Relaxed surfaces of LaC9 (P-62m)

Miller indices refer to the conventional cell with roughly a = 7.4 Å, c = 9.3 Å. A slab's termination, or an adsorbate's site, needn't be the most stable one. Unless it was free, the lattice is the bulk crystal's, which may come from another functional.

A (0001) slab (144 C and 16 La atoms), relaxed in r2SCAN+rVV10:
160
Lattice="7.4434 0 0 0 12.8923 0 0 0 34.367" pbc="T T F"
La 7.416 0 8.054
C 2.485 2.876 10.035
C 4.961 2.871 10.044
C 1.244 3.592 10.031
C 3.72 3.59 10.021
C 6.202 3.589 10.041
C 1.244 5.018 10.012
C 3.72 5.016 10.016
C 6.202 5.021 10.014
C 2.48 5.73 10.01
C 4.965 5.733 10.01
C 7.441 5.733 10.008
C 2.48 7.162 10.01
C 4.965 7.159 10.01
C 7.441 7.159 10.008
C 1.244 7.874 10.012
C 3.72 7.877 10.016
C 6.202 7.872 10.014
C 1.244 9.3 10.031
C 3.72 9.302 10.021
C 6.202 9.304 10.041
C 2.485 10.016 10.035
C 4.961 10.021 10.044
C 3.72 0.718 10.068
C 2.492 1.441 10.062
C 4.954 1.443 10.063
C 7.442 2.884 10.054
C 7.442 10.009 10.054
C 4.954 11.449 10.063
C 2.492 11.451 10.062
C 3.72 12.175 10.068
C 1.25 0.723 10.156
C 6.193 0.722 10.171
C 0.001 1.448 10.156
C 0.001 11.444 10.156
C 1.25 12.169 10.156
C 6.193 12.17 10.171
La 2.524 0 12.515
La 6.185 2.217 12.512
La 2.474 4.294 12.495
La 6.212 6.446 12.497
La 2.474 8.599 12.495
La 6.185 10.675 12.512
C 1.248 0.722 14.884
C 6.192 0.722 14.878
C 7.442 1.443 14.878
C 3.719 5.003 14.883
C 6.207 5.011 14.95
C 2.47 5.725 14.879
C 4.969 5.726 14.879
C 7.439 5.731 14.949
C 2.47 7.167 14.879
C 4.969 7.167 14.879
C 7.439 7.162 14.949
C 3.719 7.89 14.883
C 6.207 7.882 14.95
C 7.442 11.45 14.878
C 1.248 12.17 14.884
C 6.192 12.17 14.878
C 3.717 0.719 14.971
C 2.487 1.433 14.97
C 4.955 1.437 14.964
C 2.481 2.867 14.951
C 4.961 2.863 14.967
C 7.439 2.872 14.963
C 1.239 3.585 14.952
C 3.718 3.574 14.957
C 6.203 3.58 14.97
C 1.233 5.008 14.951
C 1.233 7.884 14.951
C 1.239 9.308 14.952
C 3.718 9.318 14.957
C 6.203 9.313 14.97
C 2.481 10.025 14.951
C 4.961 10.03 14.967
C 7.439 10.02 14.963
C 2.487 11.459 14.97
C 4.955 11.456 14.964
C 3.717 12.173 14.971
La 7.435 0 17.178
La 3.713 6.446 17.189
C 3.717 0.716 19.418
C 2.486 1.436 19.417
C 4.955 1.438 19.415
C 2.482 2.866 19.397
C 4.96 2.861 19.415
C 7.44 2.872 19.41
C 1.239 3.583 19.4
C 3.718 3.574 19.404
C 6.203 3.579 19.416
C 1.233 5.01 19.403
C 6.208 5.013 19.397
C 7.439 5.727 19.396
C 7.439 7.165 19.396
C 1.233 7.883 19.403
C 6.208 7.88 19.397
C 1.239 9.309 19.4
C 3.718 9.318 19.404
C 6.203 9.313 19.416
C 2.482 10.026 19.397
C 4.96 10.031 19.415
C 7.44 10.02 19.41
C 2.486 11.457 19.417
C 4.955 11.454 19.415
C 3.717 12.177 19.418
C 1.247 0.72 19.488
C 6.191 0.721 19.488
C 7.441 1.444 19.484
C 3.72 5.004 19.489
C 2.47 5.724 19.489
C 4.97 5.724 19.482
C 2.47 7.168 19.489
C 4.97 7.169 19.482
C 3.72 7.889 19.489
C 7.441 11.449 19.484
C 1.247 12.172 19.488
C 6.191 12.171 19.488
La 2.49 0 21.87
La 6.196 2.153 21.872
La 2.464 4.229 21.855
La 6.246 6.446 21.852
La 2.464 8.663 21.855
La 6.196 10.74 21.872
C 3.723 4.998 24.211
C 2.472 5.724 24.196
C 4.972 5.723 24.211
C 2.472 7.168 24.196
C 4.972 7.17 24.211
C 3.723 7.894 24.211
C 2.481 2.858 24.326
C 4.966 2.854 24.336
C 7.442 2.856 24.346
C 1.239 3.575 24.323
C 3.72 3.562 24.313
C 6.207 3.57 24.332
C 1.232 5.003 24.304
C 6.214 5.005 24.305
C 7.442 5.728 24.299
C 7.442 7.164 24.299
C 1.232 7.89 24.304
C 6.214 7.887 24.305
C 1.239 9.317 24.323
C 3.72 9.33 24.313
C 6.207 9.322 24.332
C 2.481 10.035 24.326
C 4.966 10.038 24.336
C 7.442 10.036 24.346
C 1.243 0.713 24.357
C 3.719 0.713 24.359
C 6.202 0.716 24.357
C 2.48 1.426 24.353
C 4.965 1.428 24.355
C 7.442 1.431 24.351
C 2.48 11.467 24.353
C 4.965 11.464 24.355
C 7.442 11.462 24.351
C 1.243 12.179 24.357
C 3.719 12.18 24.359
C 6.202 12.176 24.357
La 3.695 6.446 26.313

A (10-10) slab (144 C and 16 La atoms), relaxed in r2SCAN+rVV10 with the first 56 atoms held:
160
Lattice="9.3635 0 0 0 14.8868 0 0 0 28.5323" pbc="T T F"
La 4.682 1.206 12.088
La 0 3.722 12.088
La 4.682 8.649 12.088
La 0 11.165 12.088
C 2.221 0.003 12.805
C 7.142 0.003 12.805
C 2.302 2.471 12.809
C 7.062 2.471 12.809
C 2.302 4.972 12.809
C 7.062 4.972 12.809
C 2.221 7.446 12.805
C 7.142 7.446 12.805
C 2.302 9.915 12.809
C 7.062 9.915 12.809
C 2.302 12.415 12.809
C 7.062 12.415 12.809
C 2.222 1.233 13.522
C 7.141 1.233 13.522
C 2.302 3.722 13.531
C 7.062 3.722 13.531
C 2.222 6.209 13.525
C 7.141 6.209 13.525
C 2.222 8.677 13.522
C 7.141 8.677 13.522
C 2.302 11.165 13.531
C 7.062 11.165 13.531
C 2.222 13.652 13.525
C 7.141 13.652 13.525
La 4.682 4.98 14.266
La 4.682 12.423 14.266
C 2.221 6.203 14.949
C 7.142 6.203 14.949
C 2.221 13.646 14.949
C 7.142 13.646 14.949
C 2.221 1.238 14.954
C 7.142 1.238 14.954
C 2.222 3.723 14.96
C 7.141 3.723 14.96
C 2.221 8.681 14.954
C 7.142 8.681 14.954
C 2.222 11.167 14.96
C 7.141 11.167 14.96
C 2.222 0.002 15.661
C 7.141 0.002 15.661
C 2.221 2.481 15.672
C 7.142 2.481 15.672
C 2.221 4.959 15.667
C 7.142 4.959 15.667
C 2.222 7.445 15.661
C 7.141 7.445 15.661
C 2.221 9.925 15.672
C 7.142 9.925 15.672
C 2.221 12.403 15.667
C 7.142 12.403 15.667
La 4.682 1.258 16.355
La 4.682 8.701 16.355
La 4.682 1.24 7.066
La 4.682 6.212 7.065
La 4.682 11.162 7.063
C 3.176 0.01 8.609
C 6.188 0.01 8.609
C 3.178 2.473 8.607
C 6.186 2.473 8.607
C 3.183 4.974 8.604
C 6.181 4.974 8.604
C 3.169 7.437 8.605
C 6.195 7.437 8.605
C 3.176 9.934 8.606
C 6.188 9.934 8.606
C 3.188 12.4 8.607
C 6.175 12.4 8.607
C 2.946 3.725 9.249
C 6.417 3.725 9.249
C 2.905 8.683 9.247
C 6.458 8.683 9.247
C 2.885 1.239 9.285
C 6.478 1.239 9.285
C 2.928 6.204 9.295
C 6.436 6.204 9.295
C 2.924 11.169 9.287
C 6.44 11.169 9.287
C 2.947 13.648 9.258
C 6.417 13.648 9.258
C 2.433 8.677 10.632
C 6.93 8.677 10.632
C 2.425 1.234 10.657
C 6.938 1.234 10.657
C 2.575 3.727 10.658
C 6.789 3.727 10.658
C 2.562 6.208 10.689
C 6.802 6.208 10.689
C 2.565 11.171 10.684
C 6.799 11.171 10.684
C 2.556 13.651 10.661
C 6.807 13.651 10.661
C 2.373 2.483 11.36
C 6.99 2.483 11.36
C 2.478 4.966 11.375
C 6.885 4.966 11.375
C 2.339 7.444 11.362
C 7.025 7.444 11.362
C 2.372 9.919 11.36
C 6.991 9.919 11.36
C 2.475 12.415 11.376
C 6.888 12.415 11.376
C 2.336 14.88 11.362
C 7.028 14.88 11.362
C 2.272 2.495 17.092
C 7.092 2.495 17.092
C 2.341 4.965 17.094
C 7.022 4.965 17.094
C 2.257 7.439 17.092
C 7.107 7.439 17.092
C 2.24 9.923 17.092
C 7.124 9.923 17.092
C 2.286 12.397 17.092
C 7.077 12.397 17.092
C 2.222 14.885 17.097
C 7.142 14.885 17.097
C 2.298 1.256 17.811
C 7.065 1.256 17.811
C 2.425 3.727 17.792
C 6.938 3.727 17.792
C 2.353 6.202 17.807
C 7.011 6.202 17.807
C 2.283 8.677 17.804
C 7.081 8.677 17.804
C 2.313 11.165 17.8
C 7.051 11.165 17.8
C 2.301 13.63 17.816
C 7.063 13.63 17.816
C 2.587 1.266 19.238
C 6.777 1.266 19.238
C 2.709 3.739 19.205
C 6.655 3.739 19.205
C 2.391 11.162 19.241
C 6.973 11.162 19.241
C 2.54 13.619 19.249
C 6.824 13.619 19.249
C 2.389 6.204 19.251
C 6.974 6.204 19.251
C 2.286 8.67 19.253
C 7.077 8.67 19.253
La 0 14.856 19.268
C 2.974 2.471 19.905
C 6.39 2.471 19.905
C 2.715 4.975 19.916
C 6.649 4.975 19.916
C 2.73 12.384 19.942
C 6.634 12.384 19.942
C 2.147 7.432 19.971
C 7.216 7.432 19.971
C 2.301 9.925 19.983
C 7.063 9.925 19.983
C 2.466 14.885 19.98
C 6.897 14.885 19.98
La 0 8.593 20.742
La 4.682 10.718 20.651
La 4.682 0.511 20.773
La 4.682 4.235 21.084

A (0001) slab (72 C and 8 La atoms), relaxed in r2SCAN+rVV10 with the first 40 atoms held:
80
Lattice="7.4434 0 0 -3.7217 6.4462 0 0 0 32.1457" pbc="T T F"
La 2.516 0 12.502
La -1.258 2.179 12.502
La 2.464 4.268 12.502
C 1.25 0.722 14.882
C 6.193 0.722 14.882
C 0 1.444 14.882
C 3.722 5.003 14.882
C -2.471 5.724 14.882
C 2.472 5.724 14.882
C 3.719 0.718 14.962
C 2.489 1.435 14.961
C 4.957 1.438 14.961
C -0.002 2.873 14.961
C 2.484 2.867 14.962
C 4.962 2.862 14.962
C -1.238 3.58 14.962
C 1.241 3.584 14.962
C 3.72 3.574 14.961
C -1.233 5.011 14.961
C 1.235 5.008 14.961
C -0.003 5.728 14.962
La 0 0 17.183
C 3.719 0.718 19.405
C 2.489 1.435 19.406
C 4.957 1.438 19.406
C -0.002 2.873 19.406
C 2.484 2.867 19.405
C 4.962 2.862 19.405
C -1.238 3.58 19.405
C 1.241 3.584 19.405
C 3.72 3.574 19.406
C -1.233 5.011 19.406
C 1.235 5.008 19.406
C -0.003 5.728 19.405
C 1.25 0.722 19.485
C 6.193 0.722 19.485
C 0 1.444 19.485
C 3.722 5.003 19.485
C -2.471 5.724 19.485
C 2.472 5.724 19.485
La 0 0 7.996
C 2.491 1.436 10.044
C 4.954 1.44 10.044
C -0.002 2.875 10.044
C 3.72 3.571 10.044
C -1.23 5.01 10.044
C 1.233 5.007 10.044
C 1.25 0.723 10.125
C 3.719 0.718 10.05
C 6.193 0.721 10.125
C 0.001 1.444 10.125
C 2.484 2.866 10.05
C 4.962 2.862 10.05
C -1.238 3.58 10.05
C 1.24 3.584 10.05
C 3.723 5.002 10.125
C -2.472 5.723 10.125
C -0.003 5.728 10.05
C 2.471 5.725 10.125
La 2.518 0 21.858
La -1.259 2.181 21.858
La 2.462 4.265 21.858
C 1.243 0.715 24.333
C 3.719 0.715 24.344
C 6.203 0.719 24.333
C -0.002 1.434 24.333
C 2.481 1.432 24.338
C 4.963 1.433 24.338
C -0.001 2.864 24.338
C 2.481 2.868 24.344
C 4.965 2.863 24.344
C -1.24 3.578 24.344
C 1.243 3.583 24.344
C 3.721 3.582 24.338
C -1.241 5.015 24.338
C 1.241 5.013 24.338
C 3.72 5.012 24.333
C -2.479 5.731 24.333
C -0.003 5.731 24.344
C 2.481 5.728 24.333

A (10-12) slab (108 C and 12 La atoms), relaxed in r2SCAN+rVV10 with the first 40 atoms held:
120
Lattice="7.4434 0 0 0 15.9338 0 0 0 26.3542" pbc="T T F"
C 7.441 11.443 11.608
C 1.25 3.566 11.739
C 6.193 3.566 11.739
C 2.472 11.487 11.675
C 4.972 11.487 11.675
C 3.719 3.616 11.802
La 2.464 15.232 11.897
C 1.235 10.861 12.032
C 6.21 10.863 12.03
C 3.722 10.903 12.1
C 0 2.982 12.163
C 2.489 3.036 12.222
C 4.957 3.033 12.224
C 1.241 9.708 12.868
C 3.72 9.7 12.875
C 6.206 9.704 12.871
C 2.484 1.878 13.064
C 4.962 1.882 13.062
C 7.442 1.872 13.067
La 0 5.502 13.177
La 6.237 13.469 13.177
C 2.484 9.127 13.29
C 4.962 9.123 13.293
C 7.442 9.133 13.287
C 1.241 1.297 13.486
C 3.72 1.305 13.479
C 6.206 1.301 13.483
C 2.489 7.969 14.132
C 4.957 7.972 14.13
C 0 8.023 14.191
C 1.235 0.144 14.322
C 3.722 0.102 14.255
C 6.21 0.142 14.324
La 2.464 11.707 14.457
C 1.25 7.439 14.615
C 3.719 7.389 14.552
C 6.193 7.439 14.615
C 2.472 15.452 14.679
C 4.972 15.452 14.679
C 7.441 15.496 14.746
C 3.712 0.963 8.214
C 6.182 0.967 8.17
C 4.942 0.27 8.392
C 1.209 1.103 8.434
La 6.979 3.203 8.441
C 2.466 0.35 8.541
C 7.427 0.333 8.493
La 3.721 11.315 8.551
C 2.476 9.328 8.919
C 4.965 9.327 8.917
C 7.442 9.402 8.897
C 1.226 8.693 9.143
C 6.215 8.691 9.141
C 4.955 14.926 9.065
C 2.46 14.956 9.13
C 7.434 14.951 9.114
C 3.722 8.65 9.161
La 2.861 2.854 9.401
C 6.196 14.325 9.459
C 1.226 14.35 9.515
C 3.709 14.355 9.5
C 6.204 7.326 9.643
C 1.236 7.331 9.654
C 3.722 7.315 9.692
C 0 6.665 9.902
C 4.964 6.671 9.935
C 2.478 6.687 9.964
C 1.229 13.174 10.335
C 6.202 13.171 10.323
C 3.715 13.233 10.405
C 7.439 5.34 10.478
C 2.485 5.428 10.637
C 4.954 5.382 10.567
La 6.116 0.818 10.842
C 2.466 12.627 10.801
C 4.966 12.624 10.8
C 7.436 12.591 10.756
C 1.246 4.734 10.868
C 6.197 4.725 10.858
C 3.722 4.838 11.033
C 3.722 6.167 15.321
C 1.246 6.271 15.486
C 6.197 6.28 15.496
La 6.116 10.187 15.512
C 2.466 14.312 15.553
C 4.966 14.315 15.555
C 7.436 14.348 15.599
C 2.485 5.576 15.717
C 4.954 5.623 15.787
C 7.439 5.664 15.876
C 3.715 13.705 15.949
C 1.229 13.765 16.019
C 6.202 13.768 16.031
C 2.478 4.318 16.391
C 4.964 4.334 16.419
C 0 4.34 16.452
C 1.236 3.674 16.701
C 3.722 3.69 16.663
C 6.204 3.679 16.711
C 1.226 12.589 16.839
C 3.709 12.584 16.854
C 6.196 12.614 16.895
La 2.861 8.151 16.953
C 1.226 2.312 17.211
C 6.215 2.314 17.213
C 3.722 2.355 17.194
C 2.46 11.982 17.224
C 7.434 11.988 17.24
C 4.955 12.013 17.289
C 2.476 1.677 17.435
C 4.965 1.678 17.437
C 7.442 1.602 17.457
C 2.466 10.655 17.813
La 3.721 15.624 17.803
La 6.979 7.802 17.913
C 1.209 9.902 17.92
C 7.427 10.672 17.861
C 4.942 10.735 17.962
C 3.712 10.042 18.14
C 6.182 10.038 18.184

A (20-21) slab (144 C and 16 La atoms), relaxed in r2SCAN+rVV10 with the first 67 atoms held:
160
Lattice="7.4434 0 0 3.7217 19.8054 0 0 0 29.5632" pbc="T T F"
C 6.21 18.178 12.348
C 8.678 18.178 12.346
La 6.186 0.94 12.445
C 3.722 18.255 12.366
C 2.484 3.49 12.596
C 4.962 3.489 12.6
C 7.442 3.491 12.59
C 4.972 13.198 12.915
C 9.915 13.198 12.915
C 7.441 13.275 12.937
La 3.722 15.609 12.982
C 7.441 17.943 13.026
C 4.972 18.02 13.048
C 9.915 18.02 13.048
C 3.72 7.922 13.374
C 6.206 7.923 13.368
C 8.684 7.924 13.363
La 2.464 10.473 13.518
C 3.722 12.963 13.598
C 6.21 13.041 13.615
C 8.678 13.04 13.618
C 2.489 3.023 13.949
C 4.957 3.024 13.947
C 7.443 2.951 13.915
C 2.484 7.691 14.042
C 4.962 7.689 14.046
C 7.442 7.694 14.036
C 7.441 17.476 14.383
C 4.972 17.551 14.413
C 9.915 17.551 14.413
La 2.516 0.231 14.505
C 1.25 2.716 14.598
C 6.193 2.716 14.598
C 3.719 2.791 14.628
C 3.72 12.573 14.975
C 6.206 12.576 14.969
C 8.684 12.578 14.965
C 6.21 17.244 15.062
C 8.678 17.243 15.064
C 3.722 17.316 15.096
C 2.489 7.226 15.396
C 4.957 7.227 15.393
C 7.443 7.304 15.413
La 6.186 9.793 15.493
C 2.484 12.344 15.643
C 4.962 12.342 15.648
C 7.442 12.345 15.637
C 1.25 2.246 15.963
C 6.193 2.246 15.963
C 3.719 2.324 15.985
La 7.443 4.657 16.029
C 3.719 6.991 16.073
C 6.193 7.069 16.096
C 8.694 7.069 16.096
C 3.72 16.776 16.421
C 6.206 16.776 16.415
C 8.684 16.778 16.411
C 7.443 2.011 16.645
La 9.907 19.327 16.566
C 2.489 2.089 16.663
C 4.957 2.088 16.665
C 7.443 11.805 16.963
C 2.489 11.877 16.997
C 4.957 11.878 16.994
C 4.962 16.543 17.094
C 7.442 16.547 17.084
C 9.927 16.544 17.089
La 2.529 8.171 7.604
C 6.184 5.812 8.178
La 5.938 3.207 8.258
C 1.245 6.1 8.327
C 3.7 6.083 8.331
La 1.831 3.127 8.561
C 2.508 0.938 8.944
C 4.96 5.718 8.911
C 7.438 5.668 8.881
C 4.947 1.084 9.045
C 7.469 1.17 9.045
C 2.474 5.792 9.017
La 7.369 12.01 9.016
C 3.716 9.525 9.372
C 8.686 9.672 9.422
C 1.255 0.534 9.481
C 3.732 0.478 9.471
C 6.209 0.559 9.482
C 6.212 9.802 9.495
C 7.444 4.935 10.135
C 2.484 9.345 10.08
C 4.964 9.384 10.068
C 7.44 9.401 10.107
C 4.956 4.997 10.18
C 2.478 5.07 10.267
C 9.938 19.226 10.422
C 7.451 19.316 10.543
C 4.967 19.376 10.564
C 6.193 4.556 10.741
C 1.238 4.624 10.808
C 3.719 4.603 10.789
C 8.669 13.35 10.76
C 6.209 13.384 10.774
C 3.718 13.72 10.802
C 8.689 18.816 11.047
C 3.733 18.862 11.056
C 6.209 18.94 11.129
C 2.482 8.73 11.389
C 4.964 8.788 11.395
C 7.441 8.781 11.412
C 7.442 13.371 11.499
C 9.922 13.444 11.456
C 4.962 13.467 11.471
C 1.244 3.819 11.971
C 3.719 3.821 11.979
C 6.205 3.82 11.962
C 3.727 8.44 12.032
C 8.679 8.436 12.034
C 6.202 8.506 12.056
La 2.529 9.157 17.318
C 3.723 6.65 17.474
C 8.687 6.712 17.492
C 6.198 6.756 17.502
C 2.485 1.115 17.741
C 3.72 11.644 17.679
C 6.196 11.602 17.652
C 8.69 11.617 17.659
C 4.959 1.347 17.931
C 7.446 1.317 17.932
C 2.482 6.548 18.187
C 4.959 6.578 18.183
C 7.445 6.626 18.199
C 1.217 0.625 18.268
C 3.754 0.632 18.252
C 9.939 15.833 18.372
C 4.941 15.872 18.393
C 7.456 15.933 18.382
C 6.203 0.916 18.514
C 6.197 10.951 18.937
C 8.686 11.012 18.963
C 3.722 11.058 18.984
C 3.723 15.436 18.973
C 8.682 15.485 18.966
La 6.179 18.457 18.983
C 6.205 15.658 19.063
C 4.961 6.408 19.612
C 2.481 6.46 19.638
C 7.445 6.472 19.638
C 7.445 10.613 19.558
C 2.48 10.697 19.607
C 4.96 10.667 19.584
La 7.316 13.637 19.632
C 3.733 6.387 20.319
C 6.193 6.385 20.316
C 1.241 6.501 20.375
C 2.481 9.876 20.809
C 4.961 9.929 20.821
C 7.445 9.862 20.795
C 8.685 9.396 21.369
C 3.731 9.52 21.399
C 6.195 9.525 21.398
La 2.876 7.477 22.227
La 7.033 7.474 22.22

A (10-11) slab (144 C and 16 La atoms), relaxed in r2SCAN+rVV10 with the first 66 atoms held:
160
Lattice="11.9616 0 0 -4.6319 14.1479 0 0 0 26.2592" pbc="T T F"
C 8.296 6.635 11.143
C 5.981 13.709 11.143
C 9.909 1.929 11.185
C 9.131 4.305 11.185
C 7.593 9.003 11.185
C 6.815 11.379 11.185
La -0.184 5.179 11.335
La -2.5 12.253 11.335
C 4.042 1.325 11.581
C 3.277 3.683 11.572
C 2.503 6.038 11.576
C 1.726 8.399 11.581
C 0.961 10.757 11.572
C 0.187 13.112 11.576
C 4.045 0.019 12.168
C 3.277 2.375 12.164
C 2.506 4.738 12.158
C 1.729 7.093 12.168
C 0.961 9.449 12.164
C 0.19 11.812 12.158
C 7.523 6.382 12.326
C 5.207 13.456 12.326
C 9.131 1.674 12.374
C 8.353 4.05 12.374
C 6.815 8.748 12.374
C 6.037 11.124 12.374
C 9.07 0.351 12.917
C 7.521 5.079 12.919
C 6.754 7.425 12.917
C 5.205 12.153 12.919
C 8.353 2.735 12.969
C 6.037 9.809 12.969
La -0.184 1.209 13.13
La -2.5 8.283 13.13
C 2.506 2.118 13.342
C 1.674 4.464 13.29
C 0.959 6.847 13.34
C 0.19 9.192 13.342
C -0.642 11.538 13.29
C -1.357 13.921 13.34
C 2.503 0.822 13.934
C 1.674 3.149 13.885
C 0.896 5.525 13.885
C 0.187 7.896 13.934
C -0.642 10.223 13.885
C -1.42 12.599 13.885
C 8.296 0.103 14.096
C 7.521 2.464 14.101
C 6.754 4.822 14.092
C 5.981 7.176 14.096
C 5.205 9.538 14.101
C 4.438 11.896 14.092
C 7.523 1.157 14.687
C 6.754 3.514 14.683
C 5.985 5.877 14.679
C 5.207 8.231 14.687
C 4.438 10.588 14.683
C 3.669 12.951 14.679
La 9.429 4.411 14.924
La 7.113 11.484 14.924
C 1.729 0.569 15.116
C 0.896 2.894 15.074
C 0.118 5.27 15.074
C -0.587 7.643 15.116
C -1.42 9.968 15.074
C -2.198 12.344 15.074
C 1.944 13.724 7.827
C 2.925 11.356 7.878
La -0.415 12.896 8.145
C 6.618 2.13 8.235
La 8.419 3.793 8.152
La 6.76 9 8.234
C 4.405 9.319 8.376
C 2.288 12.476 8.492
C 6.33 0.77 8.605
C 6.215 4.621 8.609
C 5.471 7.027 8.657
C 3.339 10.233 8.677
C 5.937 3.23 8.92
C -1.038 4.87 8.945
C 4.443 7.997 8.998
C -3.257 11.998 8.999
C 5.344 5.664 9.076
La 0.074 9.004 9.096
La 2.318 2.19 9.199
C -1.628 7.273 9.215
C -0.021 2.622 9.346
C -2.334 9.684 9.254
C 0.815 0.233 9.374
C -1.096 3.549 9.543
C -1.914 5.893 9.49
C -3.373 10.653 9.53
C -4.166 13 9.53
C -2.518 8.304 9.691
C 5.607 0.539 9.841
C -0.147 1.246 9.786
C 1.763 12.322 9.845
C 2.585 9.979 9.892
C 4.983 2.935 9.968
C 4.275 5.318 10.001
C 3.438 7.647 9.971
C 1.782 11.026 10.446
C 0.989 13.373 10.422
C 4.888 1.602 10.467
C 4.19 3.99 10.517
C 3.389 6.326 10.49
C 2.596 8.674 10.485
C 10.701 0.884 10.635
C 9.909 3.239 10.601
C 9.098 5.596 10.559
C 8.363 7.955 10.608
C 7.619 10.332 10.6
C 6.807 12.676 10.572
C -1.448 8.661 15.623
C 0.902 1.592 15.655
C 0.115 3.959 15.658
C -0.619 6.33 15.686
C -2.219 11.016 15.662
C -2.951 13.398 15.703
C 6.618 0.869 15.754
C 5.87 3.222 15.77
C 5.115 5.582 15.768
C 4.382 7.959 15.807
C 3.644 10.324 15.84
C 2.84 12.679 15.807
C 5.759 1.888 16.266
C 5.046 4.256 16.287
C 1.979 13.699 16.307
C 4.349 6.639 16.361
C 3.64 9.018 16.416
C 2.888 11.395 16.429
C -2.572 8.285 16.465
C -0.168 1.241 16.572
C -0.83 3.661 16.741
C -1.585 6.008 16.729
C -3.207 10.679 16.705
C -3.925 13.071 16.761
C 9.274 6.909 16.887
C 8.418 9.293 16.881
C 10.891 2.27 17.048
C 6.987 14.015 17.014
La 9.21 0.531 17.074
C 4.694 1.533 17.191
C 10.245 4.673 17.242
La 6.934 7.319 17.177
C 4.032 3.945 17.264
C 7.903 11.71 17.299
C 1.036 13.371 17.354
C 3.782 2.553 17.609
C 3.604 6.401 17.582
C 4.611 0.173 17.656
C 2.172 11.151 17.665
C 3.142 8.834 17.772
C 3.286 5.034 17.889
C 1.136 12.077 18.034
La 1.579 3.376 18.055
La 5.086 10.768 18.103
La -1.285 12.335 18.05
C 3.292 7.554 18.388
C 2.688 10.046 18.441

A (10-10) slab (144 C and 16 La atoms), relaxed in r2SCAN+rVV10 with the first 56 atoms held:
160
Lattice="7.4434 0 0 0 18.727 0 0 0 28.5323" pbc="T T F"
La 2.464 4.682 12.088
La 2.464 14.045 12.088
C 1.235 2.222 12.828
C 6.21 2.222 12.831
C 3.722 2.302 12.823
C 1.235 7.141 12.828
C 3.722 7.062 12.823
C 6.21 7.141 12.831
C 1.235 11.586 12.828
C 6.21 11.586 12.831
C 3.722 11.665 12.823
C 3.722 16.425 12.823
C 1.235 16.505 12.828
C 6.21 16.505 12.831
C 7.441 2.221 13.548
C 2.472 2.302 13.544
C 4.972 2.302 13.544
C 2.472 7.062 13.544
C 4.972 7.062 13.544
C 7.441 7.142 13.548
C 7.441 11.585 13.548
C 2.472 11.665 13.544
C 4.972 11.665 13.544
C 2.472 16.425 13.544
C 4.972 16.425 13.544
C 7.441 16.506 13.548
La 3.722 0 14.266
La 6.237 4.682 14.266
La 3.722 9.363 14.266
La 6.237 14.045 14.266
C 7.441 2.221 14.984
C 2.472 2.302 14.988
C 4.972 2.302 14.988
C 2.472 7.062 14.988
C 4.972 7.062 14.988
C 7.441 7.142 14.984
C 7.441 11.585 14.984
C 2.472 11.665 14.988
C 4.972 11.665 14.988
C 2.472 16.425 14.988
C 4.972 16.425 14.988
C 7.441 16.506 14.984
C 1.235 2.222 15.704
C 6.21 2.222 15.701
C 3.722 2.302 15.71
C 1.235 7.141 15.704
C 3.722 7.062 15.71
C 6.21 7.141 15.701
C 1.235 11.586 15.704
C 6.21 11.586 15.701
C 3.722 11.665 15.71
C 3.722 16.425 15.71
C 1.235 16.505 15.704
C 6.21 16.505 15.701
La 2.464 4.682 16.445
La 2.464 14.045 16.445
La 1.982 4.036 7.359
La 5.292 4.172 7.353
La 0.037 14.732 7.398
La 7.307 0.006 7.577
C 1.23 2.057 8.542
C 6.205 2.17 8.538
C 3.708 2.38 8.531
C 6.223 16.7 8.546
C 1.212 16.767 8.536
C 3.724 16.806 8.525
C 3.717 5.683 8.782
C 6.233 5.758 8.807
C 3.722 13.109 8.81
C 1.241 5.714 8.852
C 1.236 13.153 8.887
C 6.223 13.169 8.87
C 2.491 16.714 9.215
C 4.949 16.68 9.228
C 2.486 2.167 9.253
C 4.948 2.235 9.255
C 7.439 2.18 9.267
C 0.001 16.666 9.299
C 4.966 6.042 9.412
C 0.006 6.077 9.443
C 2.491 6.096 9.42
C 2.487 12.714 9.419
C 4.965 12.8 9.438
C 0 12.771 9.5
C 2.484 2.174 10.688
C 4.96 2.227 10.689
C 7.436 2.204 10.704
C 4.963 6.618 10.747
C 2.493 6.821 10.685
C 2.485 11.936 10.676
C 2.486 16.589 10.666
C 4.961 16.566 10.673
C 7.439 16.567 10.727
C 0.002 6.671 10.757
C 0 12.11 10.782
C 4.964 12.171 10.755
C 1.235 2.177 11.406
C 3.723 2.211 11.396
C 6.202 2.232 11.399
C 6.205 6.833 11.43
C 3.734 6.942 11.39
C 1.24 6.982 11.397
C 1.239 11.761 11.396
C 3.73 11.808 11.379
C 6.202 11.935 11.444
C 3.724 16.546 11.381
C 6.199 16.522 11.401
C 1.242 16.56 11.406
C 1.239 2.397 17.136
C 6.202 2.571 17.088
C 1.242 7.197 17.127
C 6.199 7.158 17.132
C 1.235 11.54 17.126
C 3.723 11.575 17.136
C 6.202 11.595 17.134
C 6.205 16.197 17.102
C 1.24 16.345 17.136
C 3.734 16.306 17.142
C 3.73 2.445 17.154
C 3.724 7.182 17.151
C 0 2.746 17.75
C 4.964 2.807 17.777
C 7.439 7.203 17.806
C 2.484 11.537 17.844
C 4.96 11.591 17.844
C 7.436 11.568 17.828
C 0.002 16.035 17.775
C 4.963 15.981 17.785
C 2.493 16.185 17.847
C 2.485 2.573 17.857
C 2.486 7.226 17.867
C 4.961 7.203 17.859
C 0 3.408 19.033
C 2.487 3.35 19.113
C 4.965 3.436 19.094
C 0.006 15.441 19.089
C 4.966 15.405 19.121
C 2.491 15.459 19.113
C 0.001 7.302 19.234
C 4.949 7.316 19.304
C 2.491 7.351 19.317
C 2.486 11.53 19.279
C 7.439 11.543 19.266
C 4.948 11.599 19.278
C 1.236 3.79 19.645
C 3.722 3.745 19.722
C 6.223 3.805 19.662
C 1.241 15.078 19.68
C 6.233 15.122 19.725
C 3.717 15.047 19.75
C 6.223 7.336 19.987
C 1.212 7.404 19.996
C 3.724 7.442 20.007
C 1.23 11.421 19.991
C 6.205 11.534 19.995
C 3.708 11.744 20.001
La 7.307 9.369 20.955
La 0.037 5.369 21.134
La 1.982 13.399 21.173
La 5.292 13.536 21.179
